Relaxed structures from a DFT study of these cases:
- cleavage on the (01-12) plane of Bi (R-3m); A7 structure
- the (01-12) surface of Bi (R-3m); A7 structure, cut between atomic planes 3.07 Å apart

They can include metastable forms, forms that only their symmetry keeps from distorting, and reference structures, such as a clean host or a free molecule. Many lattices were held, and may come from another functional. Learned potentials proposed many of the starting structures, and made any amorphous part.

A slab (10 Bi atoms), relaxed in r2SCAN with the first 2 atoms held:
10
Lattice="4.5308 0 0 0 4.8988 0 0 0 26" pbc="T T F"
Bi 2.265 1.046 12.888
Bi 0 3.887 13.135
Bi 2.265 0.927 6.558
Bi 0 3.819 6.69
Bi 2.265 1.38 9.632
Bi 0 3.455 9.767
Bi 2.265 1.477 16.256
Bi 0 3.553 16.391
Bi 2.265 1.114 19.333
Bi 0 4.005 19.465
